Relaxed structures from a DFT study of these cases:
- an O vacancy with added H near the interface of orthorhombic Hf0.5Zr0.5O2(100) on amorphous SiO2
- an O vacancy near the interface of orthorhombic Hf0.5Zr0.5O2(100) on amorphous SiO2

They can include metastable forms and reference structures, such as a clean host or a free molecule. Learned potentials proposed many of the starting structures, and made any amorphous part.

A periodic cell (HHf25O173Si37Zr25, net moment 1 μB), relaxed in r2SCAN:
261
Lattice="11.3069 0 0 0.0483 11.343 0 0 0 25.8547" pbc="T T T"
O 11.173 10.279 0.03
O 6.722 1.082 0.14
O 2.867 6.016 0.134
O 4.938 7.667 0.229
O 9.3 1.892 0.277
O 0.344 6.792 0.292
O 7.26 8.856 0.253
O 4.875 4.133 0.376
O 2.432 10.927 0.363
Zr 9.105 4.132 0.938
Hf 1.092 4.988 0.938
Zr 2.408 1.851 0.952
Hf 3.55 9.313 1.049
Zr 11.285 8.612 1.183
Hf 5.904 2.793 1.338
Zr 4.634 5.848 1.282
Zr 6.824 10.713 1.263
Hf 10.457 0.621 1.432
Hf 8.223 7.41 1.391
O 8.789 10.754 1.729
O 4.245 1.615 1.765
O 10.909 3.708 1.82
O 6.587 6.209 1.84
O 1.857 8.457 1.859
O 7.676 3.338 2.411
O 2.017 3.428 2.428
O 5.309 10.104 2.393
O 0.926 1.108 2.458
O 9.899 7.944 2.55
O 3.18 5.604 2.636
O 8.886 5.627 2.581
O 6.476 1.043 2.722
O 4.15 7.936 2.659
O 11.031 10.25 2.679
O 0.684 6.154 2.924
O 5.274 4.059 2.98
O 7.474 8.687 2.96
O 3.001 10.748 3.019
O 9.778 1.638 3.098
Zr 4.593 0.533 3.61
Zr 0.251 2.877 3.613
Zr 7.049 5.141 3.642
Zr 2.41 7.352 3.613
Zr 9.257 9.718 3.716
Hf 7.94 1.834 4.005
Hf 3.417 4.107 4.005
Hf 10.295 6.327 4.015
Hf 5.641 8.613 3.958
Hf 1.251 10.907 3.979
O 3.479 2.014 4.437
O 10.322 4.264 4.51
O 5.818 6.553 4.458
O 1.235 8.819 4.487
O 8.071 11.123 4.5
O 0.497 1.31 5.037
O 7.287 3.58 5.046
O 5.053 10.363 5.024
O 2.744 5.84 5.102
O 9.56 8.119 5.051
O 1.663 3.59 5.217
O 8.458 5.855 5.23
O 6.162 1.325 5.302
O 3.943 8.105 5.273
O 10.709 10.411 5.261
O 9.156 2.038 5.746
O 4.674 4.28 5.704
O 0.173 6.553 5.719
O 6.949 8.835 5.671
O 2.464 11.107 5.715
Zr 2.308 1.838 6.276
Zr 9.099 4.108 6.297
Zr 4.561 6.368 6.285
Zr 0.065 8.669 6.272
Zr 6.834 10.925 6.285
Hf 10.363 0.656 6.606
Hf 5.864 2.901 6.642
Hf 8.101 7.46 6.594
Hf 3.645 9.709 6.619
Hf 1.363 5.17 6.655
O 6.415 6.26 7.125
O 1.925 8.561 7.11
O 8.676 10.848 7.123
O 4.131 1.781 7.164
O 10.933 4.015 7.178
O 0.828 1.176 7.627
O 9.874 7.998 7.632
O 7.625 3.468 7.715
O 3.131 5.71 7.666
O 5.398 10.259 7.658
O 11.034 10.265 7.834
O 6.507 1.209 7.933
O 2.001 3.432 7.894
O 8.777 5.72 7.871
O 4.267 8.023 7.909
O 7.482 8.566 8.347
O 9.749 1.783 8.404
O 5.263 3.984 8.419
O 0.747 6.303 8.365
O 3.039 10.832 8.368
Zr 0.193 2.897 8.925
Zr 6.934 5.267 8.932
Zr 2.487 7.487 8.874
Zr 9.18 9.8 8.89
Zr 4.722 0.658 8.97
Hf 10.18 6.531 9.177
Hf 1.206 10.903 9.18
Hf 7.913 1.936 9.316
Hf 3.472 3.965 9.337
Hf 5.684 8.727 9.341
O 1.169 8.821 9.622
O 5.669 6.629 9.752
O 8.096 11.259 9.824
O 3.499 1.958 9.925
O 10.496 4.482 9.934
O 0.529 1.277 10.191
O 2.762 5.824 10.212
O 9.555 8.231 10.234
O 5.121 10.489 10.281
O 7.333 3.74 10.41
O 8.443 6.001 10.426
O 10.642 10.485 10.377
O 1.617 3.54 10.501
O 6.186 1.506 10.616
O 3.88 8.22 10.666
O 11.305 6.716 11.008
O 6.984 8.94 11.008
O 9.228 2.269 11.091
O 4.641 4.302 11.095
O 2.145 10.805 11.113
Hf 1.164 5.239 11.438
Zr 0.134 8.808 11.444
Zr 9.087 4.302 11.501
Zr 4.412 6.395 11.527
Hf 10.195 0.579 11.722
Zr 2.083 1.605 11.681
Zr 6.777 10.982 11.671
Hf 8.212 7.575 11.879
Hf 5.975 3.03 12.075
O 6.389 6.291 12.182
O 1.771 8.373 12.348
Hf 3.285 9.654 12.335
O 8.534 11.232 12.464
H 0.296 1.586 12.596
O 11.008 4.175 12.564
O 2.489 5.905 12.829
O 9.856 8.334 12.863
O 3.425 0.738 13.018
O 8.845 5.813 13.023
O 10.999 10.49 13.043
O 6.061 1.215 13.103
O 5.227 10.283 13.13
O 7.587 3.743 13.222
O 1.982 3.307 13.395
O 4.568 7.42 13.387
O 4.644 3.313 13.552
O 7.258 8.168 13.61
Si 6.12 7.06 13.654
Si 4.819 0.403 13.803
Si 0.471 3.803 13.937
Si 10.3 9.395 14.032
Si 7.931 5.072 14.172
O 2.735 9.787 14.282
Si 3.332 3.491 14.404
Si 2.239 5.998 14.475
O 0.777 5.232 14.648
O 11.054 2.646 14.739
O 6.583 5.856 14.677
O 0.234 8.754 14.831
O 3.308 4.955 15.088
O 9.14 9.657 15.13
Si 1.804 8.906 15.233
O 2.315 7.359 15.282
O 4.799 0.621 15.43
O 2.957 2.388 15.529
O 8.866 4.923 15.487
O 0.352 0.303 15.948
Si 11.088 1.8 16.12
Si 4.172 1.781 16.404
O 9.483 7.37 16.444
O 9.54 1.645 16.546
O 5.162 3.072 16.575
Si 9.158 8.964 16.614
O 1.699 9.539 16.748
Si 9.444 5.784 16.758
Si 0.478 10.526 17.15
O 0.594 2.703 17.195
O 10.851 5.096 17.175
O 7.568 3.068 17.427
O 7.732 9.144 17.411
O 10.375 9.725 17.39
Si 6.087 3.529 17.819
O 3.704 1.363 17.906
Si 8.791 2.151 17.879
Si 11.165 3.814 18.125
O 8.603 5.555 18.097
O 6.081 5.107 18.21
O 0.672 0.078 18.487
O 8.251 0.864 18.669
O 9.847 3.058 18.723
Si 7.06 8.902 18.893
Si 7.332 5.793 19.026
O 5.608 2.671 19.101
O 5.454 9.051 19.201
O 0.787 4.266 19.342
O 7.302 7.368 19.29
Si 4.271 1.807 19.382
O 1.323 6.868 19.672
O 0.666 9.375 19.939
O 7.794 9.928 19.902
Si 8.488 0.009 20.014
Si 0.328 10.938 19.983
O 4.688 0.48 20.174
O 10.085 11.122 20.288
O 3.324 2.648 20.412
Si 1.216 5.409 20.373
O 7.509 5.065 20.452
Si 1.571 8.215 20.543
O 3.118 8.681 20.476
Si 4.721 8.769 20.643
O 2.679 5.102 20.953
O 1.064 0.418 21.112
O 7.941 0.878 21.234
O 5.12 4.348 21.212
Si 3.608 3.898 21.446
O 5.255 7.415 21.36
O 0.205 5.506 21.64
Si 6.617 4.606 21.719
O 5.106 9.906 21.739
Si 4.702 0.128 21.759
O 0.991 7.965 22.042
O 7.251 3.241 22.279
O 3.281 0.369 22.428
Si 7.244 1.645 22.435
Si 1.711 0.641 22.563
O 5.748 1.053 22.573
Si 0.437 6.629 22.799
O 6.526 5.744 22.871
Si 5.497 6.999 22.911
O 3.411 3.666 23.043
O 1.422 2.133 23.129
O 4.106 6.674 23.65
O 10.389 6.761 23.661
O 1.197 10.929 23.667
O 8.109 1.373 23.781
O 1.621 6.249 23.813
O 6.198 8.202 23.761
Si 2.519 2.851 24.13
Si 2.83 6.958 24.644
O 3.308 1.733 24.97
O 2.671 8.489 25.137
Si 7.928 1.909 25.272
Si 10.188 6.45 25.257
Si 5.881 8.685 25.252
Si 1.122 11.109 25.256
O 1.867 3.594 25.473
O 10.684 4.805 25.512
O 7.438 3.415 25.615
O 5.207 10.115 25.615
O 0.581 1.237 25.778
O 8.637 5.908 25.809
O 9.68 7.995 25.845

A periodic cell (HHf25O173Si37Zr25, charge -1), relaxed in r2SCAN:
261
Lattice="11.3069 0 0 0.0483 11.343 0 0 0 25.8547" pbc="T T T"
O 9.686 7.989 0.002
O 11.19 10.268 0.034
O 6.735 1.056 0.132
O 9.309 1.859 0.247
O 2.878 6.007 0.163
O 4.942 7.65 0.235
O 0.345 6.781 0.312
O 7.262 8.843 0.252
O 4.891 4.123 0.382
O 2.448 10.922 0.382
Zr 9.108 4.115 0.934
Zr 2.418 1.844 0.963
Hf 1.093 4.973 0.953
Hf 3.555 9.304 1.081
Zr 11.291 8.605 1.198
Hf 5.912 2.774 1.34
Zr 4.644 5.833 1.305
Zr 6.833 10.698 1.28
Hf 10.46 0.611 1.44
Hf 8.228 7.398 1.401
O 8.798 10.738 1.733
O 4.252 1.598 1.774
O 10.912 3.676 1.813
O 6.597 6.197 1.846
O 1.859 8.443 1.877
O 7.683 3.32 2.407
O 2.021 3.414 2.429
O 5.315 10.086 2.409
O 0.934 1.091 2.468
O 8.894 5.608 2.572
O 9.907 7.928 2.561
O 6.482 1.025 2.727
O 3.194 5.587 2.661
O 4.154 7.919 2.666
O 11.032 10.239 2.691
O 0.691 6.121 2.926
O 5.281 4.038 2.981
O 7.479 8.675 2.961
O 3.006 10.724 3.033
O 9.777 1.621 3.099
Zr 4.599 0.515 3.631
Zr 0.254 2.857 3.623
Zr 2.417 7.333 3.634
Zr 7.057 5.12 3.65
Zr 9.266 9.699 3.738
Hf 7.942 1.815 4.021
Hf 3.423 4.083 4.023
Hf 10.299 6.303 4.02
Hf 5.646 8.597 3.975
Hf 1.252 10.887 3.998
O 3.48 1.991 4.448
O 10.316 4.239 4.502
O 5.814 6.532 4.454
O 1.235 8.798 4.495
O 8.076 11.102 4.514
O 0.494 1.292 5.05
O 7.285 3.559 5.048
O 5.051 10.344 5.038
O 2.747 5.82 5.124
O 9.562 8.096 5.059
O 1.665 3.567 5.213
O 8.463 5.833 5.217
O 6.166 1.3 5.315
O 3.938 8.088 5.269
O 10.713 10.386 5.284
O 4.676 4.256 5.705
O 0.178 6.526 5.71
O 6.953 8.814 5.672
O 2.455 11.085 5.729
O 9.155 2.011 5.75
Zr 2.287 1.817 6.303
Zr 9.097 4.086 6.308
Zr 4.565 6.355 6.297
Zr 0.07 8.638 6.298
Zr 6.838 10.898 6.306
Hf 10.355 0.636 6.643
Hf 8.118 7.434 6.606
Hf 3.629 9.685 6.639
Hf 5.844 2.88 6.666
Hf 1.36 5.143 6.666
O 6.421 6.238 7.101
O 1.921 8.539 7.127
O 4.123 1.732 7.172
O 10.943 3.982 7.152
O 8.678 10.817 7.157
O 9.89 7.958 7.647
O 0.824 1.142 7.652
O 7.61 3.442 7.712
O 3.142 5.664 7.698
O 5.386 10.238 7.668
O 8.77 5.7 7.845
O 1.992 3.402 7.899
O 4.266 7.983 7.878
O 11.037 10.233 7.866
O 6.503 1.163 7.953
O 0.747 6.268 8.346
O 7.501 8.561 8.328
O 9.744 1.754 8.396
O 5.226 3.955 8.414
O 3.032 10.812 8.398
Zr 6.929 5.24 8.931
Zr 2.504 7.428 8.916
Zr 9.212 9.744 8.916
Zr 4.714 0.665 8.985
Zr 0.173 2.892 8.959
Hf 10.209 6.418 9.203
Hf 1.201 10.86 9.233
Hf 7.91 1.944 9.335
Hf 5.686 8.71 9.306
Hf 3.408 4.053 9.36
O 5.67 6.615 9.688
O 1.212 8.779 9.664
O 10.262 4.362 9.788
O 8.231 11.28 9.911
O 3.471 1.988 9.97
O 0.528 1.234 10.222
O 9.606 8.148 10.237
O 2.726 5.827 10.272
O 5.126 10.472 10.263
O 7.281 3.731 10.411
O 8.395 6.005 10.417
O 10.691 10.362 10.423
O 1.537 3.567 10.519
O 6.151 1.481 10.601
O 3.879 8.225 10.582
O 7.001 8.945 10.939
O 9.124 2.216 11.069
O 4.64 4.301 11.065
O 11.324 6.522 11.053
O 2.223 10.882 11.171
Zr 9.037 4.306 11.501
Zr 4.431 6.425 11.491
Zr 0.152 8.64 11.461
Zr 2.133 1.664 11.602
Hf 9.983 0.47 11.703
Zr 6.722 10.98 11.657
Hf 1.206 5.152 11.944
Hf 8.247 7.605 11.863
Hf 5.927 3.083 12.124
O 6.388 6.398 12.171
O 1.826 8.324 12.358
Hf 3.345 9.595 12.36
O 10.83 3.888 12.492
O 8.46 11.003 12.519
O 2.946 5.904 12.841
O 9.894 8.36 12.883
O 3.502 0.955 12.97
O 2.131 3.335 13.009
O 8.823 5.873 13.011
O 6.126 1.28 13.115
O 5.21 10.393 13.121
O 11.016 10.56 13.06
Si 11.202 2.42 13.186
O 7.508 3.854 13.221
O 4.624 7.755 13.236
H 9.781 1.76 13.353
O 4.666 3.471 13.633
Si 6.119 7.255 13.593
O 7.304 8.307 13.555
Si 4.839 0.523 13.791
O 0.742 5.849 13.811
Si 10.352 9.442 14.038
Si 7.862 5.191 14.155
Si 3.183 3.526 14.272
O 2.741 9.886 14.256
Si 2.223 6.132 14.35
O 6.534 6.045 14.64
O 0.19 2.615 14.759
O 0.297 8.81 14.835
O 2.889 4.879 15.127
O 2.472 7.443 15.241
Si 1.868 8.952 15.228
O 9.204 9.688 15.158
O 4.835 0.705 15.417
O 2.931 2.372 15.401
O 8.744 4.992 15.496
O 0.403 0.282 16.019
Si 11.244 1.823 16.119
Si 4.144 1.886 16.332
O 9.644 1.782 16.434
O 9.534 7.382 16.431
O 5.12 3.182 16.553
Si 9.219 8.97 16.622
Si 9.462 5.792 16.72
O 1.771 9.531 16.767
O 10.871 5.053 17.043
Si 0.542 10.499 17.191
O 0.677 2.677 17.283
O 7.564 3.06 17.347
O 7.783 9.146 17.41
O 10.437 9.697 17.432
O 3.685 1.454 17.843
Si 8.838 2.193 17.768
Si 6.104 3.567 17.772
Si 11.186 3.834 18.082
O 8.696 5.594 18.121
O 6.161 5.141 18.187
O 0.756 0.023 18.541
O 8.336 0.872 18.545
O 9.843 3.103 18.667
Si 7.095 8.925 18.884
Si 7.4 5.822 19.022
O 5.62 2.709 19.059
O 5.48 9.045 19.174
Si 4.267 1.857 19.318
O 0.749 4.346 19.32
O 7.359 7.398 19.311
O 1.339 6.91 19.696
Si 8.499 0.084 19.941
O 7.785 10.006 19.871
Si 0.327 10.947 20.024
O 4.66 0.512 20.103
O 0.6 9.373 20.07
O 10.083 11.187 20.276
O 3.338 2.684 20.383
Si 1.214 5.444 20.374
O 3.119 8.752 20.444
O 7.534 5.092 20.453
Si 1.59 8.242 20.587
Si 4.728 8.802 20.611
O 2.672 5.113 20.957
O 1.049 0.442 21.148
O 7.939 1.007 21.124
O 5.127 4.383 21.2
Si 3.619 3.916 21.435
O 5.22 7.448 21.357
O 0.21 5.53 21.65
Si 4.705 0.169 21.69
Si 6.624 4.648 21.71
O 5.134 9.952 21.684
O 1.094 7.945 22.106
O 7.255 3.296 22.302
O 3.3 0.394 22.399
Si 7.252 1.694 22.384
O 5.756 1.099 22.49
Si 1.731 0.653 22.58
Si 0.472 6.62 22.83
O 6.524 5.793 22.854
Si 5.476 7.03 22.905
O 3.431 3.663 23.033
O 1.439 2.139 23.152
O 8.091 1.371 23.74
O 4.098 6.676 23.654
O 10.415 6.772 23.677
O 1.242 10.927 23.683
O 6.168 8.237 23.756
O 1.629 6.2 23.859
Si 2.548 2.857 24.14
Si 2.834 6.945 24.671
O 3.334 1.735 24.977
Si 7.932 1.886 25.248
O 2.666 8.476 25.159
Si 10.197 6.445 25.27
Si 5.874 8.682 25.265
Si 1.143 11.101 25.272
O 1.888 3.591 25.482
O 10.691 4.797 25.516
O 7.448 3.392 25.606
O 5.201 10.107 25.643
O 0.597 1.229 25.787
O 8.644 5.899 25.807

A periodic cell (HHf25O173Si37Zr25, charge -1), relaxed in r2SCAN:
261
Lattice="11.3069 0 0 0.0483 11.343 0 0 0 25.8547" pbc="T T T"
O 11.184 10.271 0.026
O 6.73 1.075 0.138
O 2.872 6.014 0.147
O 4.94 7.663 0.232
O 7.263 8.854 0.247
O 9.31 1.89 0.276
O 0.35 6.795 0.293
O 4.884 4.135 0.372
O 2.441 10.929 0.369
Zr 9.11 4.133 0.945
Zr 2.41 1.852 0.96
Hf 1.096 4.992 0.957
Hf 3.556 9.321 1.077
Zr 11.293 8.611 1.192
Hf 5.906 2.793 1.34
Zr 4.641 5.845 1.295
Zr 6.834 10.71 1.273
Hf 10.463 0.618 1.438
Hf 8.226 7.411 1.396
O 8.798 10.752 1.722
O 4.249 1.613 1.759
O 10.914 3.702 1.819
O 6.594 6.209 1.84
O 1.863 8.453 1.862
O 7.682 3.333 2.409
O 2.021 3.425 2.423
O 5.314 10.096 2.394
O 0.936 1.103 2.458
O 3.182 5.6 2.64
O 8.892 5.623 2.574
O 9.904 7.941 2.553
O 6.479 1.039 2.716
O 4.154 7.93 2.664
O 11.036 10.249 2.68
O 0.687 6.146 2.913
O 5.279 4.061 2.971
O 7.479 8.69 2.952
O 3.008 10.736 3.009
O 9.784 1.634 3.095
Zr 4.601 0.529 3.618
Zr 0.257 2.873 3.622
Zr 7.058 5.137 3.65
Zr 2.417 7.348 3.63
Zr 9.267 9.712 3.73
Hf 7.945 1.831 4.009
Hf 3.424 4.104 4.014
Hf 10.299 6.322 4.019
Hf 5.648 8.607 3.967
Hf 1.258 10.9 3.987
O 3.486 2.012 4.428
O 10.328 4.26 4.501
O 5.825 6.55 4.453
O 1.239 8.817 4.482
O 8.074 11.118 4.492
O 0.502 1.306 5.039
O 7.293 3.577 5.046
O 5.059 10.36 5.023
O 2.751 5.837 5.106
O 9.563 8.113 5.051
O 1.671 3.587 5.206
O 8.468 5.849 5.221
O 6.166 1.322 5.289
O 3.949 8.102 5.27
O 10.719 10.405 5.263
O 9.161 2.03 5.736
O 4.681 4.271 5.696
O 0.19 6.551 5.695
O 6.955 8.828 5.666
O 2.479 11.107 5.703
Zr 2.315 1.835 6.28
Zr 9.107 4.103 6.308
Zr 4.57 6.364 6.3
Zr 0.066 8.657 6.285
Zr 6.836 10.924 6.291
Hf 10.363 0.655 6.617
Hf 5.867 2.893 6.649
Hf 8.094 7.445 6.606
Hf 3.646 9.704 6.627
Hf 1.366 5.167 6.662
O 6.426 6.243 7.117
O 1.927 8.58 7.104
O 8.684 10.84 7.11
O 4.146 1.757 7.158
O 10.958 4.006 7.16
O 0.842 1.159 7.631
O 9.866 7.993 7.635
O 7.632 3.462 7.713
O 3.139 5.69 7.668
O 5.399 10.251 7.66
O 11.03 10.259 7.838
O 6.525 1.193 7.915
O 2.03 3.412 7.883
O 8.802 5.7 7.857
O 4.266 8.008 7.895
O 0.733 6.353 8.315
O 7.47 8.561 8.34
O 9.754 1.796 8.378
O 5.251 3.966 8.403
O 3.039 10.838 8.365
Zr 0.217 2.9 8.924
Zr 2.478 7.479 8.881
Zr 9.165 9.792 8.888
Zr 4.747 0.641 8.964
Zr 6.963 5.238 8.952
Hf 10.176 6.523 9.188
Hf 1.203 10.896 9.168
Hf 7.928 1.94 9.327
Hf 3.479 3.988 9.322
Hf 5.677 8.689 9.348
O 1.193 8.853 9.634
O 5.635 6.601 9.747
O 8.09 11.247 9.815
O 10.539 4.471 9.926
O 3.512 1.931 9.955
O 0.522 1.254 10.216
O 2.704 5.796 10.18
O 9.533 8.236 10.236
O 5.098 10.463 10.279
O 7.247 3.724 10.417
O 8.422 6.024 10.43
O 10.633 10.48 10.383
O 1.671 3.462 10.543
O 6.181 1.475 10.606
O 3.845 8.203 10.66
O 11.329 6.767 10.966
O 6.965 8.93 10.998
O 9.228 2.237 11.053
O 4.601 4.277 11.096
O 2.19 10.874 11.129
Hf 1.036 5.163 11.393
Zr 0.107 8.793 11.43
Zr 9.053 4.28 11.525
Zr 4.352 6.355 11.514
Zr 2.133 1.599 11.607
Hf 10.179 0.572 11.722
Zr 6.767 10.972 11.657
Hf 8.203 7.571 11.882
Hf 6.006 3.039 12.065
O 6.337 6.281 12.185
Hf 3.303 9.616 12.32
O 1.745 8.42 12.369
O 8.524 11.213 12.457
H 0.36 1.515 12.584
O 10.956 4.099 12.601
O 2.412 5.912 12.773
O 9.839 8.358 12.869
O 3.441 0.843 13.007
O 6.092 1.222 13.1
O 8.81 5.877 13.053
O 5.198 10.318 13.127
O 10.991 10.522 13.067
O 7.562 3.78 13.262
O 1.973 3.277 13.373
O 4.519 7.462 13.352
O 4.644 3.308 13.539
Si 6.072 7.089 13.63
O 7.203 8.204 13.583
Si 4.823 0.449 13.786
Si 0.471 3.776 13.943
Si 10.292 9.416 14.033
Si 7.898 5.123 14.182
O 2.749 9.807 14.276
Si 3.326 3.497 14.369
Si 2.209 6 14.414
O 0.768 5.205 14.651
O 6.547 5.912 14.687
O 11.081 2.612 14.764
O 0.226 8.782 14.841
O 3.303 4.976 15.019
O 9.138 9.662 15.149
O 2.29 7.356 15.234
Si 1.808 8.911 15.203
O 4.798 0.663 15.418
O 2.951 2.43 15.536
O 8.823 4.953 15.509
O 0.374 0.288 15.97
Si 11.102 1.778 16.143
Si 4.174 1.82 16.392
O 9.505 7.375 16.466
O 9.55 1.623 16.564
O 5.163 3.112 16.575
Si 9.177 8.966 16.627
O 1.724 9.513 16.739
Si 9.442 5.787 16.767
O 0.593 2.679 17.232
O 10.841 5.07 17.169
Si 0.511 10.501 17.155
O 7.574 3.087 17.411
O 7.754 9.144 17.437
O 10.396 9.722 17.407
Si 6.097 3.557 17.812
O 3.721 1.388 17.898
Si 8.781 2.152 17.874
Si 11.153 3.802 18.136
O 8.628 5.576 18.13
O 6.102 5.132 18.215
O 0.735 0.038 18.497
O 8.202 0.877 18.662
O 9.831 3.049 18.735
Si 7.071 8.909 18.912
Si 7.348 5.807 19.047
O 5.62 2.7 19.097
O 5.46 9.052 19.203
O 7.315 7.38 19.33
Si 4.287 1.827 19.372
O 0.766 4.266 19.356
O 1.305 6.868 19.679
O 7.79 9.947 19.924
Si 8.479 0.033 20.006
O 0.62 9.362 19.985
Si 0.331 10.935 19.985
O 4.713 0.502 20.165
O 10.085 11.169 20.236
O 3.332 2.659 20.405
Si 1.206 5.408 20.381
O 3.104 8.689 20.447
O 7.512 5.064 20.467
Si 1.561 8.212 20.553
Si 4.708 8.772 20.636
O 2.676 5.105 20.947
O 1.054 0.413 21.123
O 7.96 0.909 21.234
O 5.117 4.361 21.218
Si 3.606 3.904 21.448
O 5.232 7.422 21.363
Si 4.704 0.141 21.749
Si 6.612 4.615 21.731
O 0.206 5.502 21.656
O 5.083 9.914 21.729
O 1.02 7.95 22.061
O 7.237 3.251 22.299
O 3.284 0.403 22.408
Si 7.251 1.653 22.443
Si 1.711 0.65 22.568
O 5.762 1.043 22.572
Si 0.448 6.621 22.818
O 6.523 5.761 22.872
Si 5.485 7.011 22.916
O 3.404 3.666 23.04
O 1.414 2.14 23.13
O 4.101 6.671 23.656
O 10.396 6.764 23.668
O 1.218 10.929 23.671
O 8.119 1.375 23.783
O 1.628 6.234 23.83
O 6.182 8.219 23.758
Si 2.514 2.854 24.137
Si 2.831 6.959 24.662
O 3.305 1.73 24.963
O 2.672 8.491 25.143
Si 7.936 1.907 25.279
Si 10.192 6.452 25.267
Si 5.876 8.688 25.26
Si 1.134 11.106 25.263
O 1.869 3.596 25.478
O 10.689 4.809 25.518
O 7.444 3.413 25.614
O 5.205 10.117 25.624
O 0.586 1.234 25.777
O 8.64 5.909 25.806
O 9.685 7.996 25.85
